Relaxed structures: amorphous Zn60Ga26Al14 oxide

A learned potential made each cell by melting and quenching, and DFT then relaxed it at 0 K.

A cell of the glass, with its volume free (Al6Ga12O54Zn27), relaxed in r2SCAN+rVV10:
99
Lattice="10.5382 0 0 0 10.5382 0 0 0 10.5382" pbc="T T T"
O 2.068 2.612 0.065
O 4.118 8.595 0.092
O 8.291 3.666 0.177
O 1.285 7.445 0.57
Al 5.361 9.891 0.608
Zn 3.624 1.643 0.776
O 4.75 6.013 0.815
O 6.738 0.695 0.875
Zn 5.284 4.156 0.909
Ga 8.015 5.398 0.859
O 10.221 1.811 1.14
O 0.385 4.761 1.059
Zn 8.287 1.986 1.23
O 9.255 9.542 1.163
Al 0.848 3.132 1.305
Zn 2.616 8.924 1.266
Al 0.314 6.375 1.624
O 9.085 6.7 1.649
O 4.117 0.061 1.873
O 6.235 8.694 1.918
Zn 0.145 0.137 1.993
O 4.749 2.679 2.049
O 6.803 4.832 2.152
Zn 8.141 8.356 2.3
Zn 3.988 6.176 2.456
Zn 5.906 1.052 2.704
O 1.618 9.683 2.807
O 1.523 3.062 2.945
O 7.65 2.011 3.093
O 3.622 7.938 3.107
O 1.069 6.604 3.229
Ga 5.332 8.622 3.51
Ga 6.987 3.726 3.556
Zn 3.236 0.159 3.658
Zn 3.92 3.076 3.774
Zn 1.702 4.783 3.848
O 10.03 0.567 3.885
O 3.652 5.015 3.885
Ga 2.045 8.291 4.076
O 5.352 10.361 4.196
O 8.3 8.801 4.284
Zn 0.994 1.899 4.409
Ga 8.823 1.892 4.653
O 5.628 3.383 4.736
O 5.981 7.349 4.679
O 8.41 3.766 4.773
O 2.898 1.753 4.876
Zn 10.439 6.477 4.949
Ga 9.799 9.601 4.979
O 0.57 8.271 5.221
Zn 5.004 5.656 5.29
O 8.624 6.329 5.31
Al 7.532 7.666 5.424
O 2.874 9.528 5.353
O 0.884 4.974 5.615
O 10.31 2.184 5.865
O 7.771 1.146 5.985
Zn 4.666 10.3 5.98
Ga 8.088 4.848 6.231
O 3.557 6.624 6.199
Zn 6.309 2.458 6.296
O 6.344 5.162 6.667
Ga 2.969 1.792 6.788
Zn 2.385 5.302 6.819
Zn 1.451 9.487 6.832
O 10.065 10.016 6.754
O 4.777 1.467 7.022
Zn 0.297 3.635 6.995
O 7.608 7.941 7.171
Ga 9.026 0.855 7.354
O 2.31 3.365 7.405
O 4.965 9.101 7.421
Al 3.965 7.633 7.552
O 9.163 4.739 7.778
O 2.092 0.574 7.872
Ga 6.661 9.169 8.137
O 6.969 2.921 8.163
O 2.398 8.265 8.209
O 7.773 0.07 8.549
Zn 5.82 4.965 8.531
Zn 8.511 6.766 8.544
O 9.869 2.057 8.575
O 1.818 5.43 8.71
O 4.835 6.681 8.703
Zn 5.517 1.884 8.945
Ga 8.567 3.365 8.947
O 10.144 7.638 8.966
Ga 1.347 7.049 9.246
Zn 3.108 9.932 9.225
Zn 2.837 3.95 9.338
Zn 0.95 1.302 9.47
O 4.748 3.662 9.6
O 4.568 0.547 9.889
O 7.156 6.115 9.879
O 6.479 8.772 9.951
Al 5.376 7.272 10.275
Zn 10.474 8.919 10.353
Zn 7.996 10.138 10.402
O 1.408 10.192 10.433

A cell of the glass, with its volume free (Al7Ga11O54Zn27), relaxed in r2SCAN+rVV10:
99
Lattice="10.7747 0 0 0 10.7747 0 0 0 10.7747" pbc="T T T"
O 3.552 1.738 0.15
O 0.373 2.521 0.085
O 4.32 7.705 0.136
Zn 0.564 8.239 0.589
Zn 8.847 0.154 0.736
Zn 2.11 3.037 0.698
Zn 3.309 6.097 0.742
O 8.378 3.323 0.805
O 9.592 7.211 0.846
Zn 9.256 5.358 0.997
Ga 3.973 9.309 1.098
O 5.526 2.973 1.391
Ga 10.025 2.791 1.529
O 8.001 9.431 1.66
O 5.003 10.535 1.987
Zn 4.284 1.482 2.067
Ga 7.047 3.602 2.159
O 7.531 5.37 2.182
O 9.633 1.162 2.254
O 0.422 8.936 2.36
O 10.529 4.277 2.458
Zn 9.388 8.322 2.527
O 2.827 2.749 2.608
O 3.469 5.862 2.676
O 3.246 8.502 2.659
Zn 6.458 9.599 2.822
Zn 0.245 0.016 2.962
O 5.849 7.695 3.054
Al 4.198 7.286 3.448
Ga 3.366 4.27 3.528
Ga 7.16 6.517 3.555
O 1.996 0.263 3.726
O 7.36 2.627 3.705
Zn 1.712 8.761 3.73
O 8.737 7.419 4.049
Zn 8.443 1.002 4.093
O 5.043 4.058 4.226
Zn 0.112 4.334 4.297
Zn 2.057 2.063 4.38
O 7.132 10.296 4.538
O 9.835 10.331 4.489
O 1.985 4.053 4.862
Al 6.133 2.888 4.953
O 4.056 7.004 5.192
Zn 8.558 9.037 5.233
O 6.984 5.849 5.262
O 5.263 1.498 5.511
O 1.381 8.794 5.581
Zn 2.527 10.437 5.579
Zn 5.168 5.431 5.685
Zn 8.848 6.24 5.72
O 9.741 4.572 5.782
O 9.012 1.678 5.932
Zn 10.605 0.445 5.997
Ga 5.934 10.533 5.964
O 4.195 9.847 6.064
O 1.591 1.304 6.202
O 6.402 8.61 6.535
Ga 8.663 3.34 6.592
O 6.797 3.445 6.566
Ga 4.571 8.133 6.587
O 9.395 7.825 6.747
Zn 2.296 4.787 6.873
Ga 0.552 7.907 6.929
O 4.187 4.54 7.083
O 1.065 6.183 7.336
Zn 5.352 2.127 7.488
O 6.632 0.442 7.651
Zn 7.655 7.736 7.74
O 9.994 10.462 7.672
Al 2.055 1.868 7.803
Zn 8.544 0.879 7.858
O 1.29 3.412 8.095
Zn 5.784 4.782 8.139
O 3.71 1.571 8.229
O 3.985 7.753 8.287
O 9.024 2.856 8.434
O 1.286 8.662 8.505
O 6.79 6.251 8.662
O 1.6 0.714 9.05
Ga 0.334 10.177 9.083
Zn 0.73 6.092 9.21
O 5.831 3.209 9.343
Ga 10.629 3.413 9.271
Al 6.524 10.482 9.296
O 7.19 8.833 9.391
Zn 5.613 7.502 9.522
Al 2.798 8.215 9.526
Al 3.355 0.466 9.691
O 4.907 10.39 9.81
Zn 7.611 2.724 9.904
O 7.777 0.76 10.009
O 10.182 5.029 9.984
O 1.823 7.022 10.497
Al 4.642 3.153 10.647
O 2.633 9.709 10.585
O 10.16 9.705 10.561
O 3.381 4.371 10.733
Zn 8.449 8.404 10.713

A cell of the glass, with its volume free (Al6Ga12O54Zn27), relaxed in r2SCAN+rVV10:
99
Lattice="10.5409 0 0 0 10.5409 0 0 0 10.5409" pbc="T T T"
O 10.226 8.233 0.019
O 0.162 5.314 0.149
O 7.187 9.122 0.102
Zn 1.31 6.83 0.274
O 10.274 1.121 0.416
O 2.3 10.488 0.521
O 8.637 3.646 0.58
Ga 8.584 1.842 0.719
Zn 7.002 4.683 0.935
Zn 8.561 7.476 0.937
O 4.727 8.961 1.179
Zn 0.688 9.441 1.197
Ga 3.622 3.063 1.541
O 4.167 4.822 1.71
Zn 3.811 0.143 1.761
Zn 0.969 1.477 1.814
O 4.922 1.776 1.835
Zn 10.24 4.677 1.902
O 1.835 7.717 1.889
Zn 6.587 9.24 2.022
O 7.802 1.217 2.263
Zn 3.716 7.979 2.52
O 8.902 6.139 2.599
O 8.332 8.671 2.611
O 2.311 2.424 2.654
O 6.659 4.416 2.89
O 0.284 10.409 2.881
Al 6.216 1.464 3.009
O 1.312 5.151 3.017
O 9.603 3.4 3.193
Ga 5.008 5.151 3.326
Al 1.314 6.807 3.359
O 3.066 9.825 3.394
O 5.923 10.316 3.418
Zn 8.857 10.465 3.378
O 5.02 6.974 3.589
Ga 8.306 4.633 3.786
Al 8.833 7.513 3.91
O 0.044 7.841 4.015
Zn 2.011 3.761 4.099
Ga 1.359 9.376 4.083
O 2.43 7.56 4.54
Zn 4.498 10.18 4.639
O 6.052 2.077 4.659
O 3.97 4.341 4.682
Zn 9.98 2.449 4.781
O 8.466 6.111 5.078
O 8.838 0.923 5.197
Zn 4.312 7.42 5.326
O 8.308 8.737 5.276
O 8.186 3.491 5.436
O 1.231 2.498 5.456
Zn 4.412 2.64 5.603
O 1.036 9.872 5.813
Al 7.343 1.777 5.87
O 3.9 0.799 6.115
O 0.706 5.355 6.074
O 5.229 8.949 6.07
Zn 1.514 7.18 6.244
Zn 9.682 9.877 6.205
Zn 1.939 0.913 6.375
Al 6.986 9.015 6.371
Ga 9.62 6.06 6.534
Ga 7.28 4.45 6.742
Zn 4.19 5.059 6.724
O 6.829 0.239 6.808
O 5.977 5.701 6.919
O 3.319 6.816 6.937
Zn 1.261 3.763 6.985
O 3.28 3.472 7.191
O 10.376 7.619 7.236
O 6.668 2.784 7.295
Ga 5.017 0.012 7.424
O 8.561 5.275 7.837
O 7.229 8.434 8.011
O 9.776 10.229 8.249
O 2.019 0.828 8.386
O 0.275 3.25 8.569
Zn 6.883 6.581 8.602
Zn 3.34 2.33 8.729
Ga 3.371 7.346 8.676
Ga 10.537 8.602 8.768
O 4.243 9.345 8.8
O 4.918 1.235 8.856
Zn 0.135 1.375 9.034
O 1.877 8.548 9.006
Zn 7.922 10.044 9.048
Ga 6.326 2.413 9.106
Al 2.676 10.095 9.403
O 5.027 6.927 9.519
Zn 9.141 4.79 9.63
O 2.614 5.907 9.623
O 7.71 1.349 9.682
Zn 1.442 4.2 9.809
O 5.862 3.942 9.983
Ga 5.529 8.62 10.08
Zn 4.335 5.111 10.275
O 7.702 6.168 10.35
O 2.945 3.179 10.379

A cell of the glass, with its volume free (Al6Ga12O54Zn27), relaxed in r2SCAN+rVV10:
99
Lattice="10.5761 0 0 0 10.5761 0 0 0 10.5761" pbc="T T T"
Zn 0.662 8.029 0.013
O 4.2 0.728 0.102
Ga 1.903 4.969 0.184
Zn 8.322 5.906 0.201
O 2.794 3.272 0.33
O 7.423 10.163 0.396
O 10.182 9.678 0.641
Zn 4.648 2.606 0.762
O 0.289 4.181 0.789
O 9.704 7.045 0.852
O 2.372 9.229 0.963
Al 9.441 2.888 1.141
O 1.81 6.535 1.153
O 8.447 4.412 1.505
Ga 5.885 7.322 1.587
O 4.729 8.769 1.718
Ga 3.778 10.46 1.724
Zn 1.73 2.718 1.846
Zn 10.508 5.723 2.009
Ga 3.079 7.683 1.98
Zn 9.074 8.509 2.018
Zn 0.745 10.453 2.011
Zn 6.988 0.391 2.097
O 4.417 6.285 2.13
O 0.004 1.918 2.165
O 8.038 2.031 2.279
O 5.418 3.619 2.288
O 2.374 0.848 2.593
O 7.389 7.465 2.617
O 5.129 0.801 2.674
Ga 7.204 3.656 2.659
O 2.482 4.196 3.07
Ga 4.251 4.775 3.156
O 10.492 9.141 3.296
O 7.308 9.872 3.698
Zn 9.451 2.372 3.793
O 2.641 8.034 3.789
O 0.19 5.923 3.942
Al 7.152 8.187 4.233
Zn 1.862 1.736 4.252
O 8.096 3.966 4.294
Ga 4.91 1.152 4.44
Ga 1.403 4.63 4.534
Zn 0.746 7.743 4.466
O 0.437 3.093 4.767
O 4.827 4.91 4.883
Al 7.623 0.35 5.03
O 6.56 1.755 5.026
O 3.6 2.291 4.987
Zn 8.997 5.764 5.034
O 5.589 7.787 5.006
Zn 10.556 10.099 4.991
O 9.246 0.922 5.081
Ga 3.858 8.446 5.115
O 8.512 7.65 5.159
O 4.304 10.279 5.576
O 1.263 0.734 5.769
Ga 7.217 3.454 5.941
Ga 3.929 3.747 6.103
O 2.352 4.775 6.117
Zn 5.688 6.174 6.141
O 0.293 8.621 6.295
O 7.411 5.318 6.394
O 7.292 9.933 6.428
Zn 10.483 2.061 6.483
O 2.976 7.923 6.639
Zn 2.895 0.805 6.777
O 5.614 3.468 6.944
O 9.986 5.654 6.863
Zn 8.908 8.687 6.964
O 8.477 2.599 7.058
Zn 5.47 9.898 7.171
Zn 0.948 4.861 7.533
Al 1.617 8.77 7.467
Zn 7.907 0.853 7.694
Al 8.473 5.882 7.691
O 3.498 2.411 7.758
O 5.106 6.224 8.037
O 0.488 2.982 8.124
Zn 3.222 6.652 8.218
O 8.038 7.483 8.211
O 2.217 10.276 8.162
O 6.032 0.946 8.279
Al 5.189 2.46 8.313
O 9.238 10.269 8.373
Zn 9.215 3.231 8.801
Zn 6.275 7.695 8.891
O 4.954 9.072 8.881
O 2.269 5.072 8.965
O 1.689 7.822 8.968
Zn 2.162 2.846 9.065
O 8.173 4.86 9.104
Zn 6.032 5.033 9.321
Zn 3.116 9.589 9.69
O 5.54 3.295 9.782
Zn 5.843 10.491 9.987
Ga 9.065 0.077 10.148
O 9.149 1.962 10.25
O 6.453 6.597 10.572

A cell of the glass, with its volume free (Al6Ga12O54Zn27), relaxed in r2SCAN+rVV10:
99
Lattice="10.6538 0 0 0 10.6538 0 0 0 10.6538" pbc="T T T"
O 1.635 4.359 0.052
Ga 5.822 7.12 0.223
Al 1.859 8.744 0.247
O 9.052 5.935 0.349
Zn 9.089 8.244 0.545
O 7.058 2.346 0.647
Zn 10.547 0.096 0.74
Zn 2.324 1.637 0.793
Zn 10.625 4.973 0.815
Ga 4.563 10.132 0.846
Ga 5.252 2.329 0.96
O 2.677 10.229 0.963
O 8.658 10.297 1.044
Zn 3.104 4.431 1.202
O 4.823 8.372 1.156
O 9.757 2.964 1.431
O 1.608 7.824 1.669
O 4.842 3.874 1.804
O 6.135 6.198 1.833
O 5.044 0.813 2.08
Ga 8.069 2.807 2.126
Zn 8.141 6.039 2.126
O 2.185 2.69 2.414
O 8.973 7.751 2.421
O 3.201 5.771 2.578
O 0.429 0.056 2.685
O 0.144 5.288 2.714
Zn 4.491 7.237 2.767
Zn 0.395 3.39 2.891
Ga 1.547 6.432 2.899
Zn 1.911 9.418 2.859
O 7.58 4.358 3.015
Zn 8.952 10.396 2.976
Al 5.803 4.739 3.076
O 7.884 1.463 3.442
Zn 5.88 1.406 3.781
Zn 3.384 3.293 3.872
O 3.396 8.543 3.863
Zn 1.262 1.181 4.009
Ga 9.667 7.708 4.101
O 5.314 3.296 4.256
O 0.89 7.505 4.278
O 5.311 6.009 4.356
O 6.554 8.859 4.65
Zn 4.818 9.527 4.593
O 9.369 9.471 4.645
O 10.602 2.688 4.668
O 2.522 4.758 5.02
Zn 8.725 2.292 5.083
O 8.575 6.633 5.091
O 2.44 2.146 5.194
O 5.107 0.585 5.33
Zn 6.697 7.08 5.311
O 1.878 10.153 5.315
Ga 2.163 8.277 5.474
Zn 8.758 4.898 5.726
Ga 3.96 5.688 5.671
Zn 7.611 9.949 5.717
Ga 1.265 3.59 5.877
Zn 0.007 10.078 5.911
Zn 3.353 0.753 6.154
Zn 5.633 3.073 6.194
O 10.612 4.958 6.237
O 8.629 0.833 6.263
O 7.67 3.481 6.259
O 3.436 7.315 6.437
O 0.651 8.202 6.781
O 4.849 4.759 7.004
Ga 0.176 6.477 7.219
O 6.526 6.959 7.289
O 1.565 3.049 7.669
O 8.123 9.494 7.718
O 0.101 0.078 7.783
Al 9.01 0.333 7.874
O 5.711 2.116 7.903
O 3.285 0.567 8.045
Zn 7.459 2.88 8.205
Al 5.843 5.587 8.182
O 1.586 5.998 8.326
O 9.259 6.68 8.265
Ga 7.759 7.856 8.306
Zn 1.551 1.266 8.445
Zn 3.281 7.04 8.454
Zn 0.896 9.077 8.514
Al 4.631 1.225 8.934
Ga 1.22 4.315 8.922
O 7.214 4.734 8.915
O 8.504 1.439 9.128
O 9.986 4.097 9.176
O 2.576 8.548 9.35
Al 8.787 5.367 9.374
O 4.861 6.32 9.47
O 5.538 0.067 10.002
O 7.365 7.864 10.123
Zn 9.824 2.449 10.196
O 0.806 1.392 10.265
O 3.931 2.161 10.328
O 0.139 9.021 10.386
Zn 7.37 0.483 10.557

A cell of the glass, with its volume free (Al7Ga11O54Zn27), relaxed in r2SCAN+rVV10:
99
Lattice="10.6652 0 0 0 10.6652 0 0 0 10.6652" pbc="T T T"
O 3.901 2.667 0.362
Ga 9.658 2.276 0.547
O 1.283 4.641 0.552
O 1.7 7.475 0.596
Zn 2.334 1.474 0.843
O 9.666 0.481 0.867
Zn 5.807 3.302 0.877
O 9.324 5.808 0.927
O 2.236 10.247 0.969
Al 8.547 9.837 1.068
O 7.071 1.914 1.167
Zn 5.118 5.918 1.353
O 5.482 7.771 1.431
O 9.774 8.592 1.376
Zn 2.801 3.898 1.473
Al 10.566 4.808 1.599
Zn 0.505 9.969 1.724
O 9.983 3.222 2.071
O 5.997 4.516 2.41
O 3.333 5.521 2.446
Zn 1.995 7.048 2.438
O 2.215 2.34 2.617
Zn 9.346 7.125 2.573
Zn 6.616 1.04 2.735
O 7.735 9.884 2.654
Zn 6.513 8.345 2.918
O 0.268 5.83 3.052
O 0.133 0.214 3.411
Zn 0.445 2.225 3.382
O 4.876 0.584 3.493
O 7.704 6.803 3.615
Al 6.708 5.287 3.765
O 2.18 8.496 3.78
Zn 3.737 9.66 3.837
Zn 3.382 1.723 4.073
Ga 9.019 10.398 4.066
Al 3.624 5.115 4.154
O 7.808 1.166 4.346
O 9.641 8.563 4.306
O 5.154 5.971 4.479
O 5.52 8.914 4.545
Al 0.434 5.116 4.693
O 10.581 3.441 4.788
O 3.702 3.495 4.79
O 7.628 4.338 4.855
Ga 0.906 9.954 4.937
Zn 8.718 2.78 4.975
O 2.126 5.644 5.006
Zn 5.986 0.163 5.148
O 2.584 0.194 5.207
Ga 8.76 7.355 5.368
Zn 2.314 7.476 5.549
Ga 5.461 7.404 5.615
O 9.954 0.095 5.758
O 10.099 6.061 5.863
O 5.085 1.67 6.304
O 7.142 7.027 6.252
Ga 4.246 3.328 6.534
O 1.34 8.875 6.457
O 3.955 7.64 6.593
Zn 7.162 4.588 6.687
O 7.035 10.563 6.858
O 7.789 2.627 7.046
O 5.342 4.685 7.114
Ga 8.836 10.297 7.142
Zn 2.648 10.29 7.198
O 9.014 8.411 7.262
Al 6.453 1.487 7.365
Ga 10.074 5.357 7.646
O 10.585 3.597 7.762
Zn 0.246 8.23 7.855
O 3.275 3.464 8.144
O 8.275 5.43 8.064
Ga 7.614 7.31 8.109
Ga 9.11 2.608 8.326
Al 4.161 7.675 8.344
O 9.378 0.773 8.5
O 2.225 0.966 8.48
Zn 1.489 2.882 8.64
O 5.874 7.795 8.602
O 0.335 6.479 8.756
O 3.298 9.111 8.845
O 5.766 1.638 8.947
Zn 4.707 4.802 8.941
Zn 3.874 1.822 9.199
O 3.528 6.309 9.206
Zn 0.424 0.407 9.409
O 0.451 9.171 9.53
O 8.126 7.278 9.885
O 8.674 3.256 9.986
Zn 1.86 5.95 9.981
Zn 6.738 0.861 10.305
O 0.739 2.094 10.35
Zn 7.935 5.211 10.257
Ga 2.183 8.974 10.298
O 5.948 4.93 10.41
Zn 10.026 7.424 10.43
Zn 6.385 8.122 10.47
O 7.336 9.8 10.515
